Relaxed structures: R-3m PtCoO2(0001) on P-6m2 ZrTe(10-11)

8 cells of PtCoO2(0001) on 3 of ZrTe(10-11), with [5-4-10] along [1-10-1]; the film is strained by +4.1% and +0.8% in the plane and −0.8% along its normal. The learned potential PET-MAD placed the film on the substrate, for up to three pairs of terminations. DFT then relaxed up to 6 Å on each side of the interface, with the rest of the substrate held and the rest of the film rigid, and the same atoms of each slab alone.

The interface (16 Co, 32 O, 16 Pt, 15 Te and 15 Zr atoms), relaxed in r2SCAN+rVV10:
94
Lattice="-5.6781 -5.0745 0 5.6781 -5.0745 0 0 0 35.84" pbc="T T F"
Te -1.895 -6.232 6.653
Te 1.89 -6.232 6.653
Te -0.003 -1.157 6.653
Zr 0 -8.3 7.404
Zr -1.893 -3.225 7.404
Zr 1.893 -3.225 7.404
Te -3.785 -4.195 9.327
Te 0.001 -4.195 9.327
Te 3.786 -4.195 9.327
Zr -1.892 -6.392 9.639
Zr 1.894 -6.392 9.639
Zr 0.001 -1.317 9.639
Te 0 -7.126 11.801
Te -1.893 -2.051 11.801
Te 1.893 -2.051 11.801
Zr -3.785 -4.236 12.219
Zr 0 -4.236 12.219
Zr 3.785 -4.236 12.219
Te -0.022 -10.071 14.314
Te -1.875 -4.996 14.311
Te 1.892 -4.986 14.315
Zr 0.014 -7.195 14.739
Zr -1.91 -2.121 14.742
Zr 1.889 -2.101 14.674
Te 1.889 -8.078 16.847
Te -1.963 -7.768 16.875
Te 0.066 -2.692 16.886
Zr 1.889 -5.075 17.301
Zr -1.508 -5.001 17.29
Zr 5.29 -5 17.298
Pt 0.341 -5.479 19.343
Pt 3.422 -5.471 19.345
Pt 1.87 -3.094 19.323
Pt -1.044 -7.97 19.372
Pt 1.872 -7.95 19.419
Pt -5.089 -5.504 19.446
Pt -2.496 -5.462 19.444
Pt -0.893 -2.908 19.372
O -0.966 -8.052 21.481
O 1.869 -8.041 21.479
O 0.445 -5.512 21.513
O 3.294 -5.511 21.513
O -0.975 -2.979 21.484
O 1.869 -2.978 21.523
O -2.39 -5.518 21.58
O 0.449 -0.444 21.58
Co 0.449 -8.912 22.449
Co 1.869 -6.365 22.439
Co 0.45 -3.838 22.44
Co 3.287 -3.838 22.44
Co -3.809 -6.382 22.485
Co -0.966 -6.369 22.46
Co -2.391 -3.837 22.451
Co -0.975 -1.295 22.46
O -2.378 -7.244 23.397
O 0.457 -7.23 23.384
O -3.81 -4.679 23.403
O -0.971 -4.69 23.395
O 1.869 -4.692 23.39
O 4.709 -4.689 23.395
O -2.398 -2.155 23.384
O 0.437 -2.17 23.397
Pt -2.391 -7.228 25.391
Pt 0.448 -7.228 25.391
Pt -3.811 -4.691 25.391
Pt -0.972 -4.691 25.391
Pt 1.867 -4.691 25.391
Pt 4.707 -4.691 25.391
Pt -2.391 -2.153 25.391
Pt 0.448 -2.153 25.391
O -2.393 -7.224 27.362
O 0.445 -7.224 27.362
O -3.813 -4.687 27.362
O -0.974 -4.687 27.362
O 1.865 -4.687 27.362
O 4.704 -4.687 27.362
O -2.393 -2.15 27.362
O 0.445 -2.15 27.362
Co -0.974 -8.082 28.332
Co 1.865 -8.082 28.332
Co -2.393 -5.544 28.332
Co 0.446 -5.544 28.332
Co 3.285 -5.544 28.332
Co -0.974 -3.007 28.332
Co 1.865 -3.007 28.332
Co 0.446 -0.47 28.332
O 0.447 -8.933 29.176
O -3.812 -6.396 29.176
O -0.973 -6.396 29.176
O 1.866 -6.396 29.176
O -2.392 -3.858 29.176
O 0.447 -3.858 29.176
O 3.286 -3.858 29.176
O -0.973 -1.321 29.176

The strained slab of R-3m PtCoO2(0001) alone (16 Co, 32 O and 16 Pt atoms), relaxed in r2SCAN+rVV10:
64
Lattice="-5.6781 -5.0745 0 5.6781 -5.0745 0 0 0 23.04" pbc="T T F"
Pt -0.984 -8.168 6.714
Pt 1.855 -8.169 6.714
Pt -2.403 -5.631 6.714
Pt 0.436 -5.631 6.714
Pt 3.275 -5.631 6.714
Pt -0.984 -3.094 6.714
Pt 1.855 -3.094 6.714
Pt 0.436 -0.557 6.714
O -0.983 -8.163 8.71
O 1.856 -8.163 8.71
O -2.402 -5.626 8.71
O 0.437 -5.626 8.71
O 3.276 -5.626 8.71
O -0.983 -3.089 8.71
O 1.856 -3.089 8.71
O 0.437 -0.551 8.71
Co 0.437 -9.021 9.647
Co -3.822 -6.484 9.647
Co -0.983 -6.484 9.647
Co 1.856 -6.484 9.647
Co -2.402 -3.947 9.647
Co 0.437 -3.947 9.647
Co 3.276 -3.947 9.647
Co -0.983 -1.41 9.647
O -2.402 -7.341 10.59
O 0.437 -7.341 10.59
O -3.822 -4.804 10.59
O -0.983 -4.804 10.59
O 1.856 -4.804 10.59
O 4.695 -4.804 10.59
O -2.402 -2.267 10.59
O 0.436 -2.267 10.59
Pt -2.404 -7.338 12.589
Pt 0.435 -7.338 12.589
Pt -3.823 -4.8 12.589
Pt -0.984 -4.8 12.589
Pt 1.855 -4.8 12.589
Pt 4.694 -4.8 12.589
Pt -2.404 -2.263 12.589
Pt 0.435 -2.263 12.589
O -2.406 -7.334 14.56
O 0.433 -7.334 14.56
O -3.826 -4.796 14.56
O -0.987 -4.796 14.56
O 1.852 -4.796 14.56
O 4.691 -4.796 14.56
O -2.406 -2.259 14.56
O 0.433 -2.259 14.56
Co -0.986 -8.191 15.53
Co 1.853 -8.191 15.53
Co -2.406 -5.654 15.53
Co 0.433 -5.654 15.53
Co 3.272 -5.654 15.53
Co -0.986 -3.117 15.53
Co 1.853 -3.117 15.53
Co 0.433 -0.58 15.53
O 0.434 -9.043 16.375
O -3.825 -6.505 16.375
O -0.986 -6.505 16.375
O 1.853 -6.505 16.375
O -2.405 -3.968 16.375
O 0.434 -3.968 16.375
O 3.273 -3.968 16.375
O -0.986 -1.431 16.375

The interface (16 Co, 32 O, 16 Pt, 15 Te and 15 Zr atoms), relaxed in r2SCAN+rVV10:
94
Lattice="-5.6781 -5.0745 0 5.6781 -5.0745 0 0 0 35.84" pbc="T T F"
Te -1.895 -6.232 6.668
Te 1.89 -6.232 6.668
Te -0.003 -1.157 6.668
Zr 0 -8.3 7.418
Zr -1.893 -3.225 7.418
Zr 1.893 -3.225 7.418
Te -3.785 -4.195 9.341
Te 0.001 -4.195 9.341
Te 3.786 -4.195 9.341
Zr -1.892 -6.392 9.653
Zr 1.894 -6.392 9.653
Zr 0.001 -1.317 9.653
Te 0 -7.126 11.816
Te -1.893 -2.051 11.816
Te 1.893 -2.051 11.816
Zr -3.785 -4.236 12.233
Zr 0 -4.236 12.233
Zr 3.785 -4.236 12.233
Te -0.009 -10.018 14.382
Te -1.893 -4.927 14.384
Te 1.901 -4.943 14.383
Zr 0.005 -7.138 14.672
Zr -1.892 -2.057 14.726
Zr 1.887 -2.064 14.673
Te 1.841 -7.865 16.701
Te -1.892 -7.695 16.693
Te 0.051 -2.792 16.702
Zr 2.099 -5.062 17.53
Zr 5.477 -5.061 17.528
Zr -1.895 -4.791 17.604
O 3.784 -5.978 19.007
O -0.424 -8.755 19.171
O 1.001 -6.068 19.16
O -3.201 -3.736 19.244
O -0.584 -3.735 19.245
O 2.317 -3.68 19.171
O 0.892 -0.994 19.16
O -1.893 -6.071 19.254
Co -3.343 -7.004 20.141
Co -0.443 -7.004 20.14
Co 2.392 -7 20.139
Co -0.5 -1.925 20.14
Co -4.709 -4.48 20.198
Co 0.923 -4.48 20.199
Co 3.785 -4.445 20.165
Co -1.893 -4.492 20.325
O -1.892 -7.843 21.082
O 0.982 -7.845 21.084
O -3.348 -5.382 21.148
O -0.437 -5.382 21.148
O 2.379 -5.32 21.097
O 5.191 -5.32 21.097
O -1.893 -2.752 21.122
O 0.91 -2.771 21.085
Pt -1.894 -7.845 23.091
Pt 0.962 -7.845 23.093
Pt -3.334 -5.354 23.117
Pt -0.454 -5.354 23.117
Pt 2.373 -5.313 23.096
Pt 5.196 -5.313 23.096
Pt -1.894 -2.753 23.107
Pt 0.929 -2.77 23.093
O -1.893 -7.85 25.089
O 0.946 -7.85 25.089
O -3.312 -5.313 25.089
O -0.473 -5.313 25.089
O 2.366 -5.313 25.089
O 5.205 -5.313 25.089
O -1.893 -2.776 25.089
O 0.946 -2.776 25.089
Co -0.474 -8.709 26.026
Co -1.893 -6.172 26.026
Co 0.945 -6.172 26.026
Co 3.785 -6.172 26.026
Co -3.313 -3.635 26.026
Co -0.474 -3.635 26.026
Co 2.365 -3.635 26.026
Co 0.946 -1.097 26.026
O -3.313 -7.028 26.941
O -0.474 -7.028 26.941
O 2.365 -7.028 26.941
O -4.733 -4.491 26.941
O -1.894 -4.491 26.941
O 0.945 -4.491 26.941
O 3.784 -4.491 26.941
O -0.474 -1.954 26.941
Pt -3.312 -7.003 29.009
Pt -0.473 -7.003 29.009
Pt 2.366 -7.003 29.009
Pt -4.732 -4.466 29.009
Pt -1.893 -4.466 29.009
Pt 0.946 -4.466 29.009
Pt 3.785 -4.466 29.009
Pt -0.473 -1.929 29.009

The strained slab of R-3m PtCoO2(0001) alone (16 Co, 32 O and 16 Pt atoms), relaxed in r2SCAN+rVV10:
64
Lattice="-5.6781 -5.0745 0 5.6781 -5.0745 0 0 0 23.04" pbc="T T F"
O -0.475 -8.611 6.651
O -1.895 -6.074 6.651
O 0.944 -6.074 6.651
O 3.783 -6.074 6.651
O -3.314 -3.536 6.651
O -0.475 -3.536 6.651
O 2.364 -3.536 6.651
O 0.944 -0.999 6.651
Co -3.314 -6.926 7.508
Co -0.475 -6.926 7.508
Co 2.364 -6.926 7.508
Co -4.734 -4.388 7.508
Co -1.895 -4.388 7.508
Co 0.944 -4.388 7.508
Co 3.783 -4.389 7.508
Co -0.475 -1.851 7.508
O -1.895 -7.786 8.479
O 0.944 -7.786 8.479
O -3.314 -5.249 8.479
O -0.475 -5.249 8.479
O 2.363 -5.249 8.479
O 5.203 -5.249 8.479
O -1.895 -2.712 8.479
O 0.944 -2.712 8.479
Pt -1.895 -7.784 10.457
Pt 0.944 -7.784 10.457
Pt -3.314 -5.246 10.457
Pt -0.475 -5.246 10.457
Pt 2.364 -5.246 10.457
Pt 5.203 -5.246 10.457
Pt -1.895 -2.709 10.457
Pt 0.944 -2.709 10.457
O -1.896 -7.783 12.456
O 0.943 -7.783 12.456
O -3.315 -5.246 12.456
O -0.476 -5.246 12.456
O 2.363 -5.246 12.456
O 5.202 -5.246 12.456
O -1.896 -2.708 12.456
O 0.943 -2.708 12.456
Co -0.477 -8.642 13.393
Co -1.896 -6.105 13.393
Co 0.943 -6.105 13.393
Co 3.782 -6.105 13.393
Co -3.316 -3.567 13.393
Co -0.477 -3.567 13.393
Co 2.362 -3.567 13.393
Co 0.943 -1.03 13.393
O -3.316 -6.961 14.308
O -0.477 -6.961 14.308
O 2.362 -6.961 14.308
O -4.736 -4.424 14.308
O -1.897 -4.424 14.308
O 0.942 -4.424 14.308
O 3.781 -4.424 14.308
O -0.477 -1.887 14.308
Pt -3.315 -6.936 16.376
Pt -0.476 -6.936 16.376
Pt 2.363 -6.936 16.376
Pt -4.735 -4.398 16.376
Pt -1.896 -4.398 16.376
Pt 0.943 -4.398 16.376
Pt 3.782 -4.398 16.376
Pt -0.476 -1.861 16.376
